Relaxed structures from a DFT study of Ti substituting for Sc at the Σ5 (310)[001] symmetric tilt grain boundary in L12 Al3Sc

They can include metastable forms and reference structures, such as a clean host or a free molecule. Learned potentials proposed many of the starting structures, and made any amorphous part.

A periodic cell (Al132Sc43Ti), relaxed in r2SCAN with the first 24 atoms held:
176
Lattice="8.1732 0 0 4.0866 12.923 0 0 0 29.1493" pbc="T T T"
Al 3.065 8.679 0.652
Al 7.152 8.679 0.652
Al 3.065 2.18 0.864
Al 7.152 2.18 0.864
Al 1.022 0.281 1.239
Al 5.108 0.281 1.239
Al 5.108 6.674 1.205
Al 9.195 6.674 1.205
Al 3.065 4.714 1.862
Al 7.152 4.714 1.862
Sc 7.152 11.267 1.947
Sc 11.238 11.267 1.947
Al 3.065 8.885 27.265
Al 7.152 8.885 27.265
Al 3.065 2.257 27.366
Al 7.152 2.257 27.366
Sc 5.108 10.694 28.375
Sc 9.195 10.694 28.375
Al 7.152 12.734 28.604
Al 11.238 12.734 28.604
Sc 5.108 3.984 28.725
Sc 9.195 3.984 28.725
Al 3.065 6.12 28.768
Al 7.152 6.12 28.768
Al 5.108 9.312 2.434
Al 9.194 9.312 2.434
Al 1.022 2.92 2.506
Al 5.109 2.92 2.505
Sc 3.065 7.357 3.22
Sc 7.152 7.357 3.22
Al 3.065 0.921 3.257
Al 7.152 0.921 3.258
Al 5.108 5.429 3.855
Al 9.194 5.429 3.856
Al 5.107 11.907 3.853
Al 9.194 11.907 3.853
Sc 3.065 3.518 4.54
Sc 7.152 3.518 4.541
Al 7.151 9.948 4.492
Al 11.237 9.948 4.493
Al 1.021 1.564 5.157
Al 5.108 1.564 5.156
Al 5.108 8.013 5.153
Al 9.194 8.013 5.154
Al 3.064 6.081 5.82
Al 7.15 6.08 5.821
Sc 7.15 12.542 5.791
Sc 11.237 12.543 5.792
Al 5.107 10.595 6.441
Al 9.194 10.595 6.441
Al 5.107 4.151 6.475
Al 9.194 4.151 6.475
Al 3.063 2.202 7.111
Al 7.15 2.201 7.115
Sc 3.063 8.654 7.117
Sc 7.15 8.653 7.116
Al 1.019 0.266 7.735
Al 5.107 0.266 7.735
Al 5.105 6.718 7.755
Al 9.194 6.718 7.755
Sc 3.062 4.782 8.429
Sc 7.149 4.782 8.433
Al 7.149 11.242 8.374
Al 11.236 11.242 8.376
Al 1.017 2.843 9.07
Al 5.107 2.843 9.07
Al 5.106 9.287 9.055
Al 9.192 9.287 9.055
Sc 3.062 0.888 9.675
Sc 7.149 0.888 9.688
Al 3.062 7.354 9.755
Al 7.149 7.353 9.761
Al 5.103 11.894 10.308
Al 9.195 11.894 10.308
Al 5.103 5.453 10.377
Al 9.192 5.453 10.377
Sc 7.149 9.961 10.922
Sc 11.236 9.957 10.924
Al 3.062 3.428 11.007
Al 7.149 3.432 11.023
Al 1.029 1.51 11.652
Al 5.095 1.511 11.651
Al 5.108 8.056 11.775
Al 9.191 8.055 11.775
Al 7.149 12.496 12.317
Al 11.235 12.48 12.346
Sc 3.063 6.01 12.377
Sc 7.15 5.988 12.39
Al 5.073 3.994 12.696
Al 9.225 3.994 12.695
Al 5.112 10.678 12.798
Al 9.186 10.678 12.798
Ti 3.061 2.168 13.632
Sc 7.149 2.239 13.797
Al 1.053 0.232 14.024
Al 5.07 0.233 14.024
Al 5.104 6.802 14.2
Al 9.199 6.802 14.2
Sc 7.151 8.938 14.153
Sc 3.064 8.963 14.156
Al 5.044 4.236 15.21
Al 9.264 4.237 15.21
Al 5.113 10.763 15.436
Al 9.186 10.764 15.437
Al 7.153 6.246 15.775
Al 3.066 6.274 15.793
Al 7.151 12.661 15.807
Al 11.238 12.682 15.793
Al 5.111 8.216 16.434
Al 9.194 8.216 16.434
Sc 1.041 1.675 16.503
Sc 5.09 1.675 16.504
Al 3.066 3.622 17.039
Al 7.153 3.614 16.957
Al 7.151 10.009 17.073
Al 11.237 10.016 17.065
Sc 5.112 5.563 17.782
Sc 9.193 5.563 17.781
Al 5.103 12.02 17.82
Al 9.201 12.019 17.821
Al 3.066 1.026 18.418
Al 7.153 1.027 18.404
Al 3.066 7.498 18.423
Al 7.152 7.499 18.417
Al 1.013 2.979 19.059
Al 5.12 2.979 19.059
Sc 5.107 9.415 19.103
Sc 9.196 9.415 19.103
Al 3.065 4.914 19.719
Al 7.152 4.913 19.717
Al 7.151 11.366 19.717
Al 11.238 11.367 19.719
Sc 1.023 0.385 20.355
Sc 5.11 0.385 20.354
Al 5.108 6.846 20.382
Al 9.198 6.846 20.382
Al 3.065 2.332 21.003
Al 7.152 2.33 21.005
Al 3.065 8.778 21.038
Al 7.152 8.777 21.037
Sc 5.11 4.272 21.679
Sc 9.195 4.272 21.679
Al 5.11 10.723 21.677
Al 9.195 10.723 21.677
Al 3.066 6.206 22.314
Al 7.152 6.207 22.312
Al 7.153 12.659 22.301
Al 11.24 12.659 22.301
Al 1.023 1.682 22.94
Al 5.108 1.682 22.94
Sc 5.11 8.141 22.991
Sc 9.196 8.141 22.991
Al 3.066 3.632 23.615
Al 7.152 3.632 23.615
Al 7.153 10.08 23.637
Al 11.24 10.08 23.638
Sc 5.109 12.033 24.245
Sc 9.196 12.033 24.245
Al 5.109 5.567 24.314
Al 9.195 5.567 24.314
Al 3.066 1.026 24.875
Al 7.153 1.026 24.874
Al 3.067 7.46 24.936
Al 7.154 7.461 24.936
Sc 1.022 2.967 25.484
Sc 5.109 2.967 25.484
Al 5.108 9.486 25.588
Al 9.195 9.486 25.587
Al 7.151 11.403 26.224
Al 11.238 11.403 26.224
Al 3.066 4.862 26.339
Al 7.152 4.861 26.339
Al 1.022 0.446 26.894
Al 5.108 0.446 26.894
Sc 5.108 6.9 26.941
Sc 9.195 6.899 26.94

A slab (Al132Sc43Ti), relaxed in r2SCAN with the first 24 atoms held:
176
Lattice="8.1732 0 0 4.0866 12.923 0 0 0 42.1" pbc="T T F"
Al 3.065 2.261 19.645
Al 7.152 2.261 19.645
Al 3.065 8.894 19.55
Al 7.152 8.894 19.55
Sc 5.108 10.706 20.662
Sc 9.195 10.706 20.662
Al 7.152 12.741 20.888
Al 11.238 12.741 20.888
Sc 5.108 3.992 20.997
Sc 9.195 3.992 20.997
Al 3.065 6.126 21.046
Al 7.152 6.126 21.046
Al 3.065 8.679 22.084
Al 7.152 8.679 22.084
Al 3.065 2.187 22.296
Al 7.152 2.187 22.296
Al 5.108 6.667 22.637
Al 9.195 6.667 22.637
Al 1.022 0.276 22.675
Al 5.108 0.276 22.675
Al 3.065 4.716 23.289
Al 7.152 4.716 23.289
Sc 7.152 11.261 23.374
Sc 11.238 11.261 23.374
Al 5.108 6.751 6.492
Al 9.195 6.751 6.491
Sc 3.065 8.953 6.643
Sc 7.151 8.953 6.643
Al 5.105 4.301 7.473
Al 9.191 4.302 7.473
Al 5.11 10.808 7.556
Al 9.197 10.807 7.557
Al 7.153 12.479 8.046
Al 11.239 12.478 8.046
Al 3.066 6.317 8.167
Al 7.153 6.317 8.167
Sc 1.024 1.639 8.605
Sc 5.111 1.639 8.605
Al 5.105 8.258 8.772
Al 9.192 8.257 8.772
Al 3.063 3.64 9.275
Al 7.15 3.64 9.275
Al 7.153 10.037 9.409
Al 11.24 10.037 9.409
Al 5.109 11.981 10.044
Al 9.196 11.982 10.044
Sc 5.109 5.612 10.132
Sc 9.195 5.612 10.132
Al 3.066 1.013 10.598
Al 7.152 1.013 10.598
Al 3.066 7.52 10.75
Al 7.153 7.52 10.75
Al 1.024 2.969 11.283
Al 5.111 2.969 11.283
Sc 5.109 9.421 11.465
Sc 9.196 9.421 11.465
Al 3.066 4.885 12.007
Al 7.153 4.886 12.007
Al 7.153 11.375 11.99
Al 11.24 11.375 11.99
Sc 1.023 0.383 12.594
Sc 5.11 0.383 12.594
Al 5.11 6.838 12.705
Al 9.196 6.838 12.705
Al 3.066 2.325 13.252
Al 7.153 2.325 13.252
Al 3.065 8.787 13.362
Al 7.151 8.787 13.362
Sc 5.11 4.253 13.963
Sc 9.196 4.253 13.963
Al 5.11 10.739 13.973
Al 9.197 10.739 13.973
Al 3.067 6.197 14.621
Al 7.153 6.197 14.621
Al 7.153 12.67 14.569
Al 11.24 12.67 14.569
Al 1.022 1.68 15.207
Al 5.109 1.68 15.207
Sc 5.109 8.146 15.29
Sc 9.196 8.146 15.29
Al 3.066 3.628 15.896
Al 7.153 3.628 15.896
Al 7.152 10.089 15.928
Al 11.239 10.089 15.928
Sc 5.109 12.041 16.529
Sc 9.196 12.041 16.529
Al 5.109 5.565 16.606
Al 9.196 5.564 16.606
Al 3.065 1.031 17.148
Al 7.152 1.031 17.148
Al 3.065 7.46 17.227
Al 7.152 7.459 17.227
Sc 1.022 2.965 17.762
Sc 5.109 2.965 17.763
Al 5.109 9.494 17.877
Al 9.196 9.494 17.877
Al 7.153 11.413 18.507
Al 11.239 11.413 18.507
Al 3.066 4.865 18.62
Al 7.153 4.864 18.62
Al 1.022 0.452 19.176
Al 5.108 0.452 19.175
Sc 5.109 6.909 19.226
Sc 9.195 6.909 19.226
Al 1.021 2.924 23.931
Al 5.108 2.924 23.931
Al 5.109 9.307 23.864
Al 9.196 9.307 23.864
Sc 3.065 7.352 24.645
Sc 7.152 7.353 24.645
Al 3.065 0.918 24.685
Al 7.151 0.918 24.686
Al 5.108 5.43 25.29
Al 9.195 5.43 25.29
Al 5.108 11.905 25.279
Al 9.197 11.905 25.28
Al 7.152 9.944 25.92
Al 11.239 9.946 25.916
Sc 3.064 3.517 25.962
Sc 7.15 3.519 25.962
Al 1.02 1.567 26.586
Al 5.108 1.567 26.586
Al 5.109 8.011 26.576
Al 9.195 8.011 26.575
Al 3.064 6.079 27.249
Sc 7.152 12.543 27.216
Sc 11.239 12.541 27.221
Al 7.151 6.082 27.252
Al 5.106 4.149 27.909
Al 9.196 4.149 27.91
Al 5.109 10.598 27.866
Al 9.194 10.598 27.866
Al 3.064 2.21 28.55
Al 7.151 2.212 28.543
Sc 3.065 8.652 28.522
Sc 7.152 8.658 28.541
Al 1.025 0.276 29.163
Al 5.106 0.276 29.163
Al 5.109 6.729 29.187
Al 9.194 6.729 29.187
Al 7.152 11.248 29.804
Al 11.238 11.244 29.806
Sc 3.065 4.803 29.878
Sc 7.151 4.795 29.876
Al 1.025 2.85 30.5
Al 5.106 2.85 30.501
Al 5.084 9.311 30.474
Al 9.218 9.31 30.473
Sc 3.065 0.889 31.119
Sc 7.152 0.909 31.099
Al 3.065 7.414 31.196
Al 7.15 7.381 31.176
Al 5.089 11.882 31.722
Al 9.215 11.882 31.722
Al 5.105 5.429 31.843
Al 9.199 5.428 31.844
Ti 11.239 10.018 32.254
Sc 7.152 9.951 32.352
Al 3.065 3.462 32.484
Al 7.151 3.472 32.482
Al 1.022 1.504 33.103
Al 5.108 1.504 33.103
Al 5.049 8.083 33.08
Al 9.25 8.082 33.08
Sc 3.064 6.064 33.792
Sc 7.151 6.115 33.769
Al 7.152 12.407 33.848
Al 11.239 12.434 33.773
Al 5.024 10.65 34.175
Al 9.283 10.649 34.174
Al 5.11 4.086 34.307
Al 9.193 4.086 34.306
Sc 3.065 2.122 35.072
Sc 7.151 2.141 35.061
Al 1.002 0.137 35.546
Al 5.126 0.137 35.546

A slab (Al132Sc43Ti), relaxed in r2SCAN with the first 24 atoms held:
176
Lattice="8.1732 0 0 4.0866 12.923 0 0 0 42.1" pbc="T T F"
Al 3.065 2.261 19.645
Al 7.152 2.261 19.645
Al 3.065 8.894 19.55
Al 7.152 8.894 19.55
Sc 5.108 10.706 20.662
Sc 9.195 10.706 20.662
Al 7.152 12.741 20.888
Al 11.238 12.741 20.888
Sc 5.108 3.992 20.997
Sc 9.195 3.992 20.997
Al 3.065 6.126 21.046
Al 7.152 6.126 21.046
Al 3.065 8.679 22.084
Al 7.152 8.679 22.084
Al 3.065 2.187 22.296
Al 7.152 2.187 22.296
Al 5.108 6.667 22.637
Al 9.195 6.667 22.637
Al 1.022 0.276 22.675
Al 5.108 0.276 22.675
Al 3.065 4.716 23.289
Al 7.152 4.716 23.289
Sc 7.152 11.261 23.374
Sc 11.238 11.261 23.374
Al 5.109 6.75 6.495
Al 9.195 6.75 6.494
Sc 3.065 8.952 6.645
Sc 7.151 8.952 6.645
Al 5.105 4.3 7.476
Al 9.192 4.301 7.476
Al 5.11 10.806 7.562
Al 9.197 10.805 7.562
Al 7.153 12.478 8.049
Al 11.239 12.477 8.049
Al 3.066 6.316 8.169
Al 7.153 6.316 8.169
Sc 1.024 1.639 8.609
Sc 5.111 1.639 8.609
Al 5.105 8.256 8.774
Al 9.192 8.256 8.774
Al 3.063 3.64 9.278
Al 7.15 3.64 9.278
Al 7.153 10.036 9.411
Al 11.24 10.036 9.411
Al 5.109 11.981 10.047
Al 9.196 11.981 10.047
Sc 5.109 5.611 10.134
Sc 9.195 5.611 10.135
Al 3.066 1.012 10.601
Al 7.152 1.012 10.601
Al 3.067 7.519 10.752
Al 7.153 7.519 10.752
Al 1.024 2.969 11.286
Al 5.111 2.969 11.286
Sc 5.109 9.42 11.467
Sc 9.196 9.42 11.467
Al 3.066 4.885 12.009
Al 7.153 4.885 12.009
Al 7.153 11.374 11.991
Al 11.24 11.374 11.991
Sc 1.023 0.382 12.596
Sc 5.11 0.382 12.596
Al 5.11 6.838 12.707
Al 9.196 6.838 12.707
Al 3.066 2.324 13.255
Al 7.153 2.324 13.255
Al 3.065 8.787 13.364
Al 7.152 8.787 13.364
Sc 5.11 4.253 13.965
Sc 9.196 4.253 13.965
Al 5.11 10.738 13.974
Al 9.197 10.738 13.974
Al 3.067 6.196 14.622
Al 7.153 6.196 14.623
Al 7.153 12.67 14.571
Al 11.24 12.67 14.57
Al 1.022 1.68 15.209
Al 5.109 1.68 15.209
Sc 5.109 8.145 15.291
Sc 9.196 8.145 15.291
Al 3.066 3.627 15.897
Al 7.153 3.627 15.897
Al 7.152 10.089 15.929
Al 11.239 10.089 15.929
Sc 5.109 12.041 16.53
Sc 9.196 12.041 16.53
Al 5.109 5.564 16.607
Al 9.195 5.564 16.607
Al 3.065 1.031 17.149
Al 7.152 1.031 17.149
Al 3.065 7.459 17.228
Al 7.152 7.459 17.228
Sc 1.022 2.965 17.763
Sc 5.109 2.965 17.763
Al 5.109 9.494 17.878
Al 9.195 9.494 17.878
Al 7.153 11.413 18.507
Al 11.239 11.413 18.507
Al 3.066 4.864 18.621
Al 7.153 4.864 18.621
Al 1.022 0.452 19.176
Al 5.109 0.453 19.176
Sc 5.109 6.909 19.227
Sc 9.195 6.909 19.226
Al 1.02 2.922 23.93
Al 5.108 2.922 23.929
Al 5.109 9.308 23.864
Al 9.196 9.308 23.864
Sc 3.065 7.356 24.645
Sc 7.152 7.356 24.645
Al 3.064 0.916 24.684
Al 7.151 0.916 24.685
Al 5.108 5.432 25.285
Al 9.194 5.432 25.285
Al 5.109 11.904 25.28
Al 9.196 11.903 25.28
Al 7.152 9.946 25.92
Al 11.239 9.947 25.921
Sc 3.064 3.519 25.956
Sc 7.15 3.519 25.959
Al 1.02 1.565 26.579
Al 5.108 1.565 26.58
Al 5.108 8.015 26.579
Al 9.195 8.015 26.579
Al 3.064 6.086 27.248
Al 7.151 6.084 27.25
Sc 7.152 12.54 27.219
Sc 11.238 12.54 27.222
Al 5.108 4.152 27.898
Al 9.193 4.152 27.899
Al 5.109 10.597 27.871
Al 9.194 10.597 27.871
Al 3.064 2.211 28.53
Al 7.151 2.209 28.539
Sc 3.065 8.66 28.54
Sc 7.152 8.658 28.54
Al 1.021 0.276 29.162
Al 5.11 0.276 29.162
Al 5.107 6.732 29.186
Al 9.195 6.732 29.187
Al 7.152 11.249 29.813
Al 11.239 11.249 29.824
Sc 3.065 4.795 29.857
Sc 7.152 4.799 29.865
Al 1.017 2.856 30.476
Al 5.114 2.856 30.476
Al 5.106 9.299 30.485
Al 9.197 9.299 30.485
Sc 3.065 0.915 31.092
Sc 7.152 0.907 31.117
Al 3.065 7.382 31.191
Al 7.152 7.375 31.197
Al 5.109 11.904 31.739
Al 9.196 11.904 31.738
Al 5.107 5.422 31.833
Al 9.198 5.422 31.833
Al 3.064 3.484 32.424
Sc 7.153 9.974 32.379
Sc 11.239 9.98 32.4
Al 7.151 3.469 32.464
Al 1.021 1.533 33.061
Al 5.108 1.533 33.06
Al 5.112 8.027 33.114
Al 9.19 8.027 33.112
Sc 7.152 6.024 33.788
Sc 3.065 6.07 33.777
Al 7.152 12.496 33.775
Al 11.239 12.491 33.915
Al 5.05 4.049 34.317
Al 9.252 4.05 34.319
Al 5.118 10.756 34.264
Al 9.189 10.758 34.264
Ti 3.064 2.123 34.767
Sc 7.152 2.212 35.053
Al 1.146 0.323 35.539
Al 4.981 0.325 35.538

A slab (Al132Sc43Ti), relaxed in r2SCAN with the first 24 atoms held:
176
Lattice="8.1732 0 0 4.0866 12.923 0 0 0 42.1" pbc="T T F"
Al 3.065 2.261 19.645
Al 7.152 2.261 19.645
Al 3.065 8.894 19.55
Al 7.152 8.894 19.55
Sc 5.108 10.706 20.662
Sc 9.195 10.706 20.662
Al 7.152 12.741 20.888
Al 11.238 12.741 20.888
Sc 5.108 3.992 20.997
Sc 9.195 3.992 20.997
Al 3.065 6.126 21.046
Al 7.152 6.126 21.046
Al 3.065 8.679 22.084
Al 7.152 8.679 22.084
Al 3.065 2.187 22.296
Al 7.152 2.187 22.296
Al 5.108 6.667 22.637
Al 9.195 6.667 22.637
Al 1.022 0.276 22.675
Al 5.108 0.276 22.675
Al 3.065 4.716 23.289
Al 7.152 4.716 23.289
Sc 7.152 11.261 23.374
Sc 11.238 11.261 23.374
Al 5.108 6.75 6.495
Al 9.195 6.75 6.495
Sc 3.064 8.952 6.644
Sc 7.151 8.952 6.644
Al 5.105 4.3 7.476
Al 9.192 4.3 7.476
Al 5.11 10.805 7.562
Al 9.197 10.804 7.562
Al 7.153 12.478 8.049
Al 11.239 12.478 8.049
Al 3.066 6.316 8.169
Al 7.153 6.316 8.169
Sc 1.024 1.639 8.61
Sc 5.111 1.639 8.61
Al 5.105 8.256 8.774
Al 9.192 8.256 8.774
Al 3.063 3.64 9.278
Al 7.15 3.64 9.278
Al 7.153 10.036 9.411
Al 11.24 10.036 9.411
Al 5.109 11.981 10.047
Al 9.196 11.981 10.047
Sc 5.109 5.611 10.134
Sc 9.195 5.611 10.134
Al 3.066 1.012 10.601
Al 7.152 1.012 10.601
Al 3.067 7.519 10.752
Al 7.153 7.519 10.752
Al 1.024 2.969 11.286
Al 5.111 2.969 11.286
Sc 5.109 9.42 11.467
Sc 9.196 9.42 11.467
Al 3.066 4.885 12.009
Al 7.153 4.885 12.009
Al 7.153 11.374 11.991
Al 11.24 11.374 11.991
Sc 1.023 0.382 12.596
Sc 5.11 0.382 12.596
Al 5.11 6.838 12.707
Al 9.196 6.838 12.707
Al 3.066 2.324 13.255
Al 7.153 2.324 13.254
Al 3.065 8.787 13.364
Al 7.151 8.787 13.364
Sc 5.11 4.253 13.965
Sc 9.196 4.253 13.965
Al 5.11 10.738 13.974
Al 9.197 10.738 13.974
Al 3.067 6.196 14.622
Al 7.153 6.196 14.622
Al 7.153 12.67 14.571
Al 11.24 12.67 14.571
Al 1.022 1.68 15.209
Al 5.109 1.68 15.209
Sc 5.109 8.145 15.291
Sc 9.196 8.145 15.291
Al 3.066 3.628 15.897
Al 7.153 3.627 15.897
Al 7.153 10.089 15.929
Al 11.239 10.089 15.929
Sc 5.109 12.041 16.53
Sc 9.196 12.041 16.53
Al 5.109 5.564 16.608
Al 9.196 5.564 16.607
Al 3.065 1.031 17.149
Al 7.152 1.031 17.149
Al 3.065 7.459 17.228
Al 7.152 7.459 17.228
Sc 1.022 2.965 17.763
Sc 5.109 2.965 17.763
Al 5.109 9.494 17.878
Al 9.195 9.494 17.878
Al 7.153 11.413 18.507
Al 11.239 11.413 18.507
Al 3.066 4.864 18.621
Al 7.153 4.864 18.621
Al 1.022 0.452 19.176
Al 5.109 0.453 19.176
Sc 5.109 6.909 19.227
Sc 9.195 6.908 19.226
Al 1.021 2.922 23.928
Al 5.107 2.922 23.928
Al 5.109 9.309 23.864
Al 9.195 9.309 23.864
Sc 3.065 7.358 24.643
Sc 7.151 7.357 24.646
Al 3.064 0.914 24.686
Al 7.151 0.913 24.687
Al 5.107 5.431 25.28
Al 9.195 5.431 25.28
Al 5.109 11.905 25.284
Al 9.195 11.905 25.284
Al 7.152 9.949 25.922
Al 11.239 9.949 25.923
Sc 3.063 3.515 25.953
Sc 7.15 3.515 25.953
Al 1.021 1.562 26.584
Al 5.107 1.562 26.584
Al 5.109 8.018 26.575
Al 9.195 8.019 26.575
Al 3.064 6.083 27.234
Al 7.15 6.084 27.243
Sc 7.152 12.537 27.23
Sc 11.239 12.541 27.229
Al 5.109 4.145 27.889
Al 9.192 4.145 27.89
Al 5.107 10.6 27.882
Al 9.195 10.6 27.881
Al 3.064 2.206 28.535
Al 7.151 2.207 28.541
Sc 3.065 8.658 28.536
Sc 7.152 8.664 28.535
Al 1.022 0.275 29.178
Al 5.109 0.275 29.178
Al 5.111 6.733 29.168
Al 9.192 6.733 29.168
Sc 3.064 4.791 29.834
Sc 7.151 4.798 29.85
Al 7.152 11.248 29.84
Al 11.239 11.252 29.827
Al 1.019 2.853 30.484
Al 5.112 2.853 30.485
Al 5.108 9.3 30.49
Al 9.195 9.3 30.489
Sc 3.065 0.921 31.113
Sc 7.152 0.916 31.12
Al 3.065 7.376 31.151
Al 7.151 7.377 31.184
Al 5.105 5.434 31.789
Al 9.199 5.433 31.789
Al 5.115 11.914 31.766
Al 9.19 11.913 31.767
Al 3.063 3.491 32.434
Sc 7.152 9.943 32.424
Sc 11.239 9.977 32.395
Al 7.15 3.503 32.456
Al 1.026 1.554 33.109
Al 5.104 1.555 33.109
Al 5.035 7.985 33.138
Al 9.267 7.985 33.139
Ti 3.064 6.01 33.482
Sc 7.151 6.083 33.755
Al 7.152 12.499 33.859
Al 11.239 12.511 33.863
Al 5.053 4.192 34.279
Al 9.248 4.191 34.278
Al 5.106 10.752 34.283
Al 9.202 10.751 34.282
Sc 3.063 2.233 35.066
Sc 7.151 2.266 35.059
Al 1.016 0.267 35.586
Al 5.11 0.267 35.586
